Relaxed structures from a DFT study of interstitial F in HfZrO4 (P21)

They can include metastable forms and reference structures, such as a clean host or a free molecule. Learned potentials proposed many of the starting structures, and made any amorphous part.

A periodic cell (FHf16O64Zr16, net moment 1 μB), relaxed in HSE06:
97
Lattice="-0.0046 0 10.5321 10.0993 0 5.2652 -0.0023 10.1551 5.266" pbc="T T T"
O 2.166 0.743 1.895
Zr 1.157 2.588 2.435
Zr 3.852 0.053 2.788
O 2.84 3.296 3.345
O 0.145 1.313 3.808
O 5.188 1.334 3.828
O 0.17 6.375 3.845
O 0.158 3.842 4.051
O 7.824 0.781 4.532
O 2.838 0.769 4.552
O 2.864 5.788 4.595
Hf 3.836 2.594 5.081
Hf 1.153 0.025 5.397
Hf 6.192 0.051 5.415
Hf 1.17 5.082 5.458
O 2.15 3.241 6.012
O 7.202 3.318 5.964
O 2.067 8.181 5.964
O 9.905 1.317 6.433
O 4.833 1.331 6.454
O 4.838 6.462 6.45
O 4.835 3.897 6.689
O 2.136 0.68 7.236
O 7.185 0.777 7.185
O 2.139 5.786 7.215
O 7.193 5.863 7.173
Zr 6.191 2.595 7.71
Zr 1.158 7.633 7.732
Zr 6.224 7.708 7.691
Zr 1.097 2.462 7.758
Zr 8.901 0.045 8.018
Zr 3.92 5.283 8.001
Zr 8.893 5.129 8.053
F 2.859 3.496 8.503
O 7.873 3.323 8.598
O 2.884 8.363 8.562
O 7.923 8.355 8.601
O 5.082 1.358 9.11
O 0.16 6.369 9.124
O 5.254 6.45 9.104
O 0.215 3.797 9.323
O 5.164 3.912 9.317
O 0.178 8.934 9.29
O 5.223 8.957 9.29
O 7.858 0.794 9.786
O 2.256 1.617 9.766
O 2.862 5.872 9.797
O 7.907 5.853 9.819
Hf 8.891 2.581 10.337
Hf 3.857 7.666 10.345
Hf 8.941 7.653 10.354
Hf 3.929 2.676 10.459
Hf 6.17 0.066 10.654
Hf 1.159 5.138 10.694
Hf 6.23 5.141 10.7
O 7.2 3.311 11.217
O 2.155 8.39 11.18
O 7.241 8.4 11.217
O 2.252 3.463 11.29
O 9.91 1.308 11.69
O 4.821 1.365 11.724
O 4.856 6.401 11.717
O 9.884 6.365 11.744
O 4.864 8.925 11.892
O 9.905 8.935 11.909
O 9.882 3.814 11.957
O 4.878 3.893 11.981
O 7.171 0.784 12.42
O 2.113 5.82 12.44
O 7.221 5.823 12.446
Zr 6.217 2.612 13.022
Zr 1.15 7.638 12.962
Zr 6.241 7.648 12.973
Zr 8.829 -0.001 13.266
Zr 8.914 5.109 13.326
Zr 3.815 5.174 13.346
Zr 3.868 10.101 13.273
O 2.999 8.062 13.657
O 7.958 8.354 13.83
O 7.893 3.331 13.878
O 10.049 1.281 14.272
O 5.222 6.395 14.386
O 0.213 8.91 14.538
O 5.357 8.919 14.484
O 5.202 3.864 14.595
O 7.888 5.861 15.084
O 3.117 9.928 15.188
Hf 3.814 7.744 15.547
Hf 8.883 2.551 15.614
Hf 8.902 7.667 15.6
Hf 6.195 5.141 15.941
Hf 1.214 10.122 15.941
O 7.24 8.445 16.49
O 9.878 6.4 16.998
O 9.898 3.854 17.195
O 9.888 8.93 17.161
O 4.857 8.976 17.171

A periodic cell (FHf16O64Zr16, charge -1), relaxed in HSE06:
97
Lattice="-0.0046 0 10.5321 10.0993 0 5.2652 -0.0023 10.1551 5.266" pbc="T T T"
O 2.181 0.692 1.943
Zr 1.19 2.555 2.457
O 2.997 3.11 3.313
O 0.167 1.296 3.832
O 0.203 6.395 3.842
O 5.256 1.24 3.861
O 0.108 3.797 4.125
O 2.86 0.748 4.56
O 7.91 0.704 4.572
Hf 3.891 2.524 5.09
Hf 1.162 0.073 5.421
Hf 1.159 5.083 5.424
O 7.195 3.233 5.943
O 2.195 3.291 5.941
O 2.213 8.347 5.991
O 4.886 6.332 6.43
O 4.866 1.238 6.472
O 9.943 1.255 6.468
O 4.874 3.796 6.66
O 2.188 5.803 7.145
O 7.236 0.713 7.197
O 2.172 0.776 7.199
O 7.26 5.781 7.184
Zr 6.241 2.528 7.719
Zr 1.195 2.558 7.738
Zr 1.199 7.619 7.742
Zr 6.226 7.596 7.764
Zr 3.874 5.064 8.027
Zr 3.865 0.008 8.06
Zr 8.966 5.074 8.057
Zr 3.864 10.12 8.112
O 2.91 3.229 8.572
O 7.897 3.267 8.615
O 7.915 8.345 8.617
O 2.868 8.288 8.651
O 0.174 1.292 9.114
O 5.242 1.252 9.117
O 5.207 6.311 9.072
O 0.193 6.361 9.13
O 0.212 3.829 9.335
O 5.254 3.791 9.299
O 0.185 8.911 9.334
O 5.211 8.844 9.38
O 2.873 0.746 9.832
O 7.911 0.712 9.829
O 2.832 5.714 9.754
O 7.935 5.832 9.799
Hf 3.903 2.523 10.345
Hf 8.889 2.521 10.373
Hf 8.948 7.63 10.356
Hf 3.755 7.49 10.496
Hf 1.193 5.022 10.739
Hf 6.277 5.054 10.654
Hf 6.214 10.104 10.705
O 2.181 3.21 11.175
O 2.187 8.571 11.232
O 7.225 3.252 11.25
O 7.28 8.357 11.261
O 4.868 1.262 11.748
O 5.061 6.337 11.657
O 9.922 6.355 11.735
O 9.894 1.297 11.752
O 4.848 3.815 11.918
O 9.93 3.824 11.968
O 4.876 8.847 12.011
O 9.942 8.882 11.952
O 2.662 6.398 12.123
O 7.223 0.726 12.461
O 7.288 5.767 12.452
Zr 6.206 2.548 13.008
F 1.517 4.699 12.952
Zr 6.256 7.578 12.992
Zr 1.217 7.705 12.961
Zr 8.904 0.018 13.345
Zr 3.791 5.06 13.282
Zr 8.944 5.083 13.339
Zr 8.92 10.146 13.32
O 7.934 3.25 13.872
O 7.948 8.32 13.884
O 2.835 8.437 13.941
O 5.183 6.325 14.324
O 5.252 3.812 14.566
O 0.178 8.921 14.595
O 5.244 8.864 14.619
O 2.827 5.815 15.017
O 7.913 5.823 15.099
Hf 8.909 2.523 15.621
Hf 3.874 7.605 15.612
Hf 8.935 7.623 15.633
Hf 6.239 5.057 15.95
Hf 6.227 10.132 15.986
Hf 1.205 10.154 15.974
O 7.248 8.34 16.519
O 10.005 6.352 17.017
O 9.773 3.742 17.14
O 4.875 8.869 17.244
O 9.904 8.906 17.215

A periodic cell (FHf16O64Zr16, charge +3), relaxed in DD-RSH-CAM:
97
Lattice="-0.0046 0 10.5321 10.0993 0 5.2652 -0.0023 10.1551 5.266" pbc="T T T"
O 2.193 0.751 1.885
Zr 1.199 2.491 2.488
Zr 3.829 0.02 2.799
O 2.813 3.308 3.367
O 0.107 1.268 3.809
O 5.19 1.285 3.844
O 0.181 6.35 3.871
O 0.119 3.828 4.097
O 2.789 0.783 4.519
O 2.877 5.831 4.582
Hf 3.802 2.491 5.095
Hf 1.15 0.011 5.433
Hf 6.209 0.041 5.445
Hf 1.187 5.09 5.446
O 7.343 3.637 5.813
O 2.205 3.316 6
O 2.149 8.349 6.024
O 9.928 1.239 6.422
O 4.868 1.316 6.483
O 4.74 6.423 6.556
O 4.922 3.838 6.748
O 7.25 0.885 7.132
O 2.176 0.758 7.154
O 2.11 5.791 7.236
F 7.098 5.843 7.263
Zr 1.212 2.546 7.717
Zr 1.137 7.598 7.781
Zr 6.122 7.729 7.829
Zr 6.145 2.505 7.887
Zr 8.873 0 8.033
Zr 3.812 0.005 8.067
Zr 8.997 5.04 8.14
Zr 3.79 5.09 8.144
O 2.886 3.26 8.623
O 7.854 3.331 8.573
O 2.821 8.374 8.639
O 7.846 8.384 8.649
O 0.156 1.263 9.078
O 5.181 1.266 9.128
O 5.181 6.367 9.139
O 0.251 3.794 9.289
O 0.145 8.907 9.347
O 5.188 3.82 9.407
O 5.189 8.917 9.35
O 2.815 0.751 9.815
O 7.834 0.766 9.778
O 7.869 5.849 9.79
O 2.774 5.867 9.832
Hf 3.833 2.526 10.412
Hf 8.886 2.51 10.36
Hf 3.82 7.635 10.389
Hf 8.884 7.619 10.386
Hf 1.147 5.063 10.741
Hf 6.209 5.085 10.736
O 2.225 3.345 11.277
O 7.261 3.326 11.26
O 2.153 8.39 11.279
O 7.246 8.444 11.305
O 4.877 1.282 11.731
O 9.902 1.277 11.711
O 9.896 6.338 11.723
O 4.848 6.37 11.753
O 9.938 3.801 11.935
O 4.897 3.822 12.014
O 4.845 8.924 11.954
O 9.899 8.865 11.992
O 7.218 0.733 12.422
O 2.14 5.857 12.46
O 7.237 5.856 12.509
Zr 6.239 2.52 13.001
Zr 1.139 7.638 13.014
Zr 6.192 7.659 12.994
Zr 8.937 5.013 13.212
Zr 8.867 0.002 13.33
Zr 3.798 5.073 13.297
O 7.943 3.258 13.847
O 2.793 8.389 13.913
O 7.853 8.34 13.961
O 10.084 6.343 14.407
O 5.186 6.375 14.398
O 5.127 3.812 14.641
O 0.113 8.888 14.606
O 5.173 8.903 14.599
O 7.854 0.821 15.049
O 7.747 5.615 15.267
Hf 9.046 2.471 15.53
Hf 3.79 7.676 15.632
Hf 8.939 7.718 15.688
Hf 5.796 5.147 15.952
Hf 1.166 10.11 15.972
Hf 6.201 10.126 15.973
O 8.307 4.653 16.132
O 7.191 8.306 16.562
O 9.839 6.356 17.04
O 4.833 8.927 17.238
O 9.872 8.9 17.216
O 10.012 3.76 17.3

A periodic cell (FHf16O64Zr16, charge +2, net moment 1 μB), relaxed in DD-RSH-CAM:
97
Lattice="-0.0046 0 10.5321 10.0993 0 5.2652 -0.0023 10.1551 5.266" pbc="T T T"
O 2.165 0.766 1.896
Zr 1.208 2.568 2.433
Zr 3.811 0.01 2.799
O 2.897 3.276 3.337
O 0.186 1.262 3.792
O 5.154 1.261 3.9
O 0.1 6.358 3.872
O 0.227 3.824 4.037
O 7.84 0.813 4.542
O 2.814 5.856 4.544
O 2.811 0.767 4.559
Hf 3.823 2.545 5.15
Hf 6.197 0.004 5.448
Hf 1.144 5.1 5.452
O 7.25 3.326 5.99
O 2.205 3.351 6.006
O 2.173 8.394 6.003
O 9.91 1.293 6.437
O 4.851 6.381 6.449
O 4.867 1.317 6.491
O 4.885 3.845 6.73
O 2.188 0.773 7.168
O 7.211 0.753 7.183
O 2.142 5.869 7.177
O 7.224 5.854 7.175
Zr 6.231 2.557 7.728
Zr 1.133 7.651 7.736
Zr 6.218 7.67 7.723
Zr 1.196 2.529 7.752
Zr 3.798 5.098 8.024
Zr 3.832 0.062 8.09
Zr 8.886 5.085 8.057
O 2.855 3.31 8.629
O 7.923 3.265 8.625
O 2.786 8.406 8.636
O 7.866 8.415 8.646
O 0.13 1.291 9.09
O 5.225 1.319 9.148
O 0.185 6.361 9.146
O 5.13 6.414 9.059
O 0.13 8.89 9.338
O 5.172 8.913 9.347
O 0.144 3.839 9.352
O 5.221 3.871 9.37
O 7.925 0.686 9.8
O 2.816 0.823 9.815
O 2.845 5.853 9.829
O 7.766 5.947 9.791
Hf 9.098 2.428 10.243
Hf 3.87 2.559 10.376
Hf 8.866 7.643 10.367
Hf 3.79 7.678 10.354
Hf 6.02 5.299 10.569
Hf 1.153 0.013 10.692
Hf 6.217 0.02 10.734
Hf 1.174 5.115 10.735
Hf 1.172 10.115 10.708
O 7.642 3.909 11.081
O 7.222 2.703 11.238
O 2.243 3.359 11.28
O 2.15 8.372 11.281
O 7.193 8.374 11.291
O 9.937 1.258 11.71
O 4.849 6.463 11.741
O 4.834 1.327 11.784
O 9.827 6.341 11.771
O 9.896 8.896 11.947
O 9.983 3.802 11.993
O 5.052 3.903 11.99
O 4.823 8.966 11.983
O 7.163 0.691 12.505
O 2.171 5.846 12.469
F 7.204 5.904 12.47
Zr 1.145 7.63 13.043
Zr 6.127 7.758 13.066
Zr 6.119 2.491 13.188
Zr 8.882 0.008 13.332
Zr 3.834 5.086 13.347
Zr 8.87 10.132 13.307
Zr 9.012 5.063 13.398
O 7.859 3.329 13.814
O 7.873 8.346 13.878
O 2.818 8.417 13.908
O 5.2 6.369 14.348
O 0.134 8.905 14.609
O 5.192 8.929 14.612
O 5.186 3.817 14.662
O 7.881 5.834 15.039
Hf 8.893 2.537 15.635
Hf 3.82 7.629 15.637
Hf 8.887 7.622 15.642
Hf 6.212 5.103 15.983
O 7.217 8.383 16.519
O 9.894 6.363 17.018
O 9.926 3.831 17.227
O 4.844 8.921 17.225
O 9.896 8.888 17.249

A periodic cell (FHf16O64Zr16, charge +1), relaxed in DD-RSH-CAM:
97
Lattice="-0.0046 0 10.5321 10.0993 0 5.2652 -0.0023 10.1551 5.266" pbc="T T T"
O 2.145 0.742 1.904
Zr 1.167 2.566 2.45
Zr 3.83 0.03 2.782
O 2.829 3.315 3.35
O 0.127 1.305 3.809
O 5.172 1.312 3.799
O 0.16 6.365 3.815
O 0.154 3.835 4.049
O 2.817 0.788 4.529
O 7.829 0.815 4.514
O 2.848 5.823 4.557
Hf 3.831 2.571 5.075
Hf 1.158 0.02 5.405
Hf 6.221 0.019 5.389
Hf 1.172 5.079 5.429
O 2.172 3.296 6.017
O 7.234 3.325 5.98
O 2.136 8.298 5.973
O 4.856 1.294 6.413
O 4.861 6.404 6.441
O 9.864 1.308 6.452
O 4.856 3.848 6.713
O 2.179 0.782 7.194
O 7.18 0.763 7.177
O 2.176 5.828 7.178
O 7.228 5.881 7.153
Zr 1.07 2.494 7.707
Zr 6.21 2.56 7.718
Zr 1.176 7.627 7.729
Zr 6.227 7.686 7.694
Zr 8.906 5.111 8.026
Zr 3.925 5.242 7.993
Zr 8.87 0.035 8.054
O 7.871 3.329 8.597
F 2.829 3.451 8.559
O 2.851 8.378 8.596
O 7.878 8.389 8.618
O 0.011 1.273 9.031
O 5.044 1.357 9.075
O 0.154 6.37 9.1
O 5.233 6.436 9.075
O 0.214 3.807 9.306
O 5.178 3.918 9.328
O 0.152 8.922 9.328
O 5.197 8.941 9.295
O 2.833 0.119 9.721
O 7.828 0.817 9.773
O 2.854 5.867 9.771
O 7.899 5.852 9.785
O 2.407 1.45 9.878
Hf 8.884 2.578 10.327
Hf 3.858 7.643 10.344
Hf 8.904 7.61 10.351
Hf 3.98 2.71 10.487
Hf 6.179 0.033 10.661
Hf 1.179 5.125 10.694
Hf 6.257 5.131 10.699
O 7.218 3.322 11.233
O 2.204 8.437 11.232
O 7.252 8.402 11.232
O 2.276 3.457 11.283
O 4.836 1.332 11.699
O 9.912 1.312 11.692
O 4.875 6.376 11.704
O 9.919 6.362 11.719
O 9.887 3.822 11.944
O 4.893 8.887 11.894
O 4.911 3.869 12.001
O 9.894 8.91 11.96
O 7.195 0.784 12.415
O 2.173 5.878 12.42
O 7.254 5.865 12.423
Zr 6.244 2.571 13.033
Zr 1.163 7.637 12.986
Zr 6.239 7.635 12.989
Zr 3.896 10.119 13.172
Zr 3.826 5.134 13.333
Zr 8.914 5.119 13.317
O 2.933 8.217 13.774
O 7.895 3.347 13.884
O 7.903 8.387 13.875
O 5.213 6.376 14.36
O 5.245 8.931 14.529
O 5.196 3.842 14.613
O 0.137 8.892 14.587
O 7.882 5.866 15.062
Hf 8.894 2.563 15.605
Hf 8.901 7.646 15.617
Hf 3.835 7.657 15.573
Hf 6.222 5.101 15.945
Hf 1.061 10.103 16.016
O 7.242 8.448 16.502
O 9.91 6.391 16.978
O 9.935 3.841 17.194
O 4.842 8.942 17.173
O 9.915 8.925 17.206
Zr 8.843 10.15 18.552

A periodic cell (FHf16O64Zr16, net moment 1 μB), relaxed in DD-RSH-CAM:
97
Lattice="-0.0046 0 10.5321 10.0993 0 5.2652 -0.0023 10.1551 5.266" pbc="T T T"
O 2.189 0.769 1.887
Zr 1.16 2.577 2.437
Zr 3.851 0.039 2.786
O 2.821 3.318 3.358
O 0.129 1.306 3.781
O 5.172 1.323 3.808
O 0.149 6.371 3.822
O 0.139 3.838 4.067
O 2.823 0.783 4.539
O 7.803 0.803 4.515
O 2.843 5.811 4.575
Hf 3.829 2.578 5.08
Hf 1.159 0.012 5.395
Hf 6.2 0.034 5.418
Hf 1.175 5.069 5.454
O 2.165 3.262 6.021
O 7.221 3.336 5.979
O 2.091 8.201 5.988
O 4.853 1.325 6.436
O 9.925 1.308 6.409
O 4.849 6.449 6.438
O 4.852 3.884 6.712
O 2.159 0.706 7.226
O 7.208 0.798 7.17
O 2.154 5.803 7.202
O 7.212 5.886 7.16
Zr 6.199 2.58 7.713
Zr 1.163 7.622 7.738
Zr 6.229 7.692 7.696
Zr 1.097 2.456 7.754
Zr 8.897 0.032 8.011
Zr 8.888 5.118 8.047
Zr 3.916 5.269 7.996
F 2.836 3.508 8.512
O 7.854 3.346 8.611
O 2.862 8.388 8.58
O 7.9 8.381 8.618
O 5.074 1.354 9.089
O 0.142 6.361 9.105
O 5.233 6.444 9.082
O 0.199 3.796 9.335
O 5.139 3.907 9.34
O 0.163 8.925 9.308
O 5.206 8.949 9.308
O 7.844 0.808 9.769
O 2.226 1.63 9.769
O 2.842 5.891 9.78
O 7.889 5.87 9.802
Hf 8.885 2.568 10.335
Hf 3.854 7.655 10.35
Hf 8.935 7.641 10.354
Hf 3.926 2.656 10.465
Hf 6.179 0.051 10.653
Hf 1.164 5.126 10.694
Hf 6.237 5.123 10.698
O 7.219 3.326 11.234
O 2.171 8.408 11.197
O 7.259 8.416 11.237
O 2.27 3.475 11.301
O 9.933 1.307 11.666
O 4.847 1.356 11.711
O 4.873 6.39 11.699
O 9.902 6.359 11.726
O 4.879 8.914 11.914
O 9.924 8.926 11.931
O 9.894 3.808 11.975
O 4.888 3.876 11.997
O 7.196 0.807 12.404
O 2.134 5.844 12.425
O 7.237 5.845 12.43
Zr 6.221 2.597 13.026
Zr 1.149 7.625 12.966
Zr 6.242 7.638 12.983
Zr 8.907 5.101 13.319
Zr 3.808 5.155 13.342
Zr 3.864 10.09 13.278
O 2.977 8.087 13.672
O 7.94 8.377 13.845
O 7.872 3.356 13.89
O 10.025 1.289 14.24
O 5.206 6.378 14.362
O 5.343 8.904 14.502
O 5.186 3.853 14.614
O 0.199 8.908 14.559
O 7.866 5.882 15.065
O 3.127 9.948 15.186
Hf 3.811 7.733 15.545
Hf 8.878 2.539 15.61
Hf 8.895 7.656 15.603
Hf 6.198 5.129 15.941
Hf 1.23 10.106 15.951
O 7.255 8.463 16.51
O 9.893 6.395 16.979
O 9.916 3.848 17.215
O 9.903 8.924 17.181
O 4.873 8.966 17.19
Zr 8.824 10.145 18.526

A periodic cell (FHf16O64Zr16, charge -1), relaxed in DD-RSH-CAM:
97
Lattice="-0.0046 0 10.5321 10.0993 0 5.2652 -0.0023 10.1551 5.266" pbc="T T T"
O 2.207 0.717 1.929
Zr 1.197 2.546 2.453
O 2.978 3.128 3.335
O 5.237 1.234 3.839
O 0.155 1.291 3.811
O 0.18 6.389 3.821
O 0.097 3.799 4.132
O 2.845 0.757 4.548
O 7.892 0.722 4.554
Hf 3.887 2.508 5.094
Hf 1.168 0.056 5.42
Hf 1.162 5.07 5.425
O 2.213 3.311 5.954
O 7.212 3.252 5.959
O 2.235 8.366 6.008
O 9.962 1.245 6.443
O 4.902 6.326 6.41
O 4.886 1.228 6.454
O 4.888 3.787 6.681
O 2.211 5.83 7.128
O 7.262 0.741 7.18
O 2.198 0.801 7.182
O 7.282 5.806 7.168
Zr 1.197 2.545 7.739
Zr 6.245 2.517 7.722
Zr 1.2 7.604 7.742
Zr 6.231 7.584 7.767
Zr 3.866 5.05 8.025
Zr 8.96 5.064 8.054
Zr 3.862 10.106 8.112
O 2.887 3.253 8.588
O 7.876 3.295 8.63
O 7.892 8.368 8.634
O 2.842 8.312 8.666
O 5.189 6.303 9.048
O 5.225 1.246 9.093
O 0.157 1.286 9.088
O 0.169 6.355 9.102
O 5.236 3.783 9.319
O 0.194 3.823 9.355
O 5.193 8.838 9.402
O 0.166 8.905 9.358
O 2.81 5.739 9.741
O 7.893 0.733 9.81
O 2.854 0.765 9.813
O 7.913 5.853 9.782
Hf 3.9 2.508 10.347
Hf 8.888 2.509 10.37
Hf 8.942 7.618 10.356
Hf 3.752 7.477 10.496
Hf 1.193 5.006 10.732
Hf 6.282 5.041 10.65
Hf 6.221 10.093 10.701
O 2.199 3.227 11.189
O 7.248 3.272 11.268
O 7.297 8.376 11.28
O 2.212 8.578 11.26
O 5.078 6.344 11.632
O 4.891 1.258 11.723
O 9.914 1.289 11.728
O 9.939 6.347 11.712
O 4.863 3.811 11.942
O 9.948 3.818 11.988
O 4.897 8.844 12.034
O 9.959 8.872 11.976
O 2.675 6.394 12.135
O 7.246 0.75 12.447
O 7.308 5.794 12.435
F 1.514 4.696 12.947
Zr 6.211 2.535 13.011
Zr 6.261 7.566 12.997
Zr 1.224 7.68 12.967
Zr 8.902 0.003 13.343
Zr 3.781 5.044 13.287
Zr 8.937 5.069 13.334
Zr 8.922 10.137 13.316
Zr 3.86 10.151 13.323
O 7.911 3.275 13.889
O 7.925 8.347 13.902
O 2.815 8.453 13.953
O 5.164 6.318 14.3
O 5.235 3.806 14.585
O 0.162 8.914 14.617
O 5.222 8.86 14.644
O 2.806 5.834 15.003
O 7.892 5.841 15.081
Hf 8.906 2.507 15.624
Hf 3.871 7.591 15.614
Hf 8.928 7.609 15.634
Hf 6.243 5.042 15.95
Hf 1.21 10.14 15.975
Hf 6.234 10.12 15.986
O 7.269 8.362 16.536
O 10.021 6.34 16.995
O 9.779 3.725 17.154
O 9.925 8.891 17.241
O 4.895 8.862 17.271

A periodic cell (FHf16O64Zr16, charge +2, atomic moments summing to 0.9 μB), relaxed in r2SCAN:
97
Lattice="-0.0046 0 10.5321 10.0993 0 5.2652 -0.0023 10.1551 5.266" pbc="T T T"
O 2.145 0.73 1.924
Zr 1.202 2.547 2.489
Zr 3.84 0.08 2.828
O 2.901 3.271 3.352
O 0.16 1.3 3.871
O 5.246 1.329 3.91
O 0.196 6.365 3.891
O 0.177 3.842 4.076
O 7.942 0.652 4.568
O 2.83 0.81 4.581
O 2.854 5.841 4.585
Hf 3.89 2.579 5.118
Hf 1.151 0.033 5.432
Hf 6.205 0.043 5.456
Hf 1.171 5.124 5.464
O 7.19 2.627 5.95
O 2.236 3.345 5.987
O 2.144 8.362 5.984
O 4.805 1.326 6.529
O 9.908 1.262 6.47
O 4.824 6.461 6.488
O 5.019 3.901 6.688
O 2.117 0.728 7.184
O 2.135 5.813 7.213
F 7.174 5.891 7.213
O 7.137 0.663 7.256
Zr 1.197 2.58 7.708
Zr 1.147 7.64 7.767
Zr 6.131 7.771 7.792
Zr 6.133 2.517 7.899
Zr 3.812 0.03 8.067
Zr 8.916 0.028 8.074
Zr 3.841 5.106 8.082
Zr 9.004 5.066 8.119
O 2.923 3.248 8.595
O 7.902 3.291 8.551
O 7.915 8.309 8.592
O 2.862 8.378 8.62
O 0.201 1.279 9.109
O 5.221 6.385 9.112
O 5.175 1.277 9.189
O 0.11 6.368 9.159
O 0.236 3.837 9.305
O 0.161 8.92 9.335
O 5.216 8.947 9.342
O 5.211 3.836 9.383
O 7.853 0.798 9.834
O 7.888 5.822 9.791
O 2.817 5.85 9.832
O 2.818 0.759 9.852
Hf 3.836 2.566 10.41
Hf 8.902 2.559 10.37
Hf 3.83 7.649 10.368
Hf 8.895 7.635 10.368
Hf 6.19 0.023 10.717
Hf 1.134 5.113 10.711
Hf 6.206 5.121 10.714
O 2.198 3.335 11.248
O 7.241 3.317 11.236
O 2.163 8.383 11.239
O 7.207 8.366 11.219
O 9.878 1.302 11.724
O 4.822 6.387 11.72
O 9.869 6.364 11.748
O 4.836 1.325 11.766
O 9.913 3.834 11.932
O 4.832 8.932 11.927
O 4.865 3.854 11.961
O 9.882 8.892 11.951
O 7.167 0.714 12.468
O 2.101 5.833 12.455
O 7.185 5.819 12.458
Zr 6.226 2.577 12.998
Zr 1.133 7.665 12.998
Zr 6.209 7.685 12.982
Zr 8.881 0.007 13.317
Zr 3.802 5.117 13.291
Zr 8.89 5.091 13.321
O 7.958 3.219 13.88
O 2.828 8.37 13.885
O 7.898 8.381 13.896
O 5.142 6.428 14.352
O 5.245 3.881 14.618
O 0.153 8.899 14.594
O 5.198 8.926 14.602
O 7.768 5.935 15.079
Hf 9.076 2.462 15.541
Hf 3.801 7.693 15.621
Hf 8.881 7.665 15.634
Hf 6.013 5.286 15.85
Hf 1.158 10.135 15.974
O 7.626 3.933 16.362
O 7.184 8.367 16.524
O 9.8 6.348 17.029
O 9.974 3.802 17.226
O 9.877 8.906 17.184
O 4.802 8.971 17.21
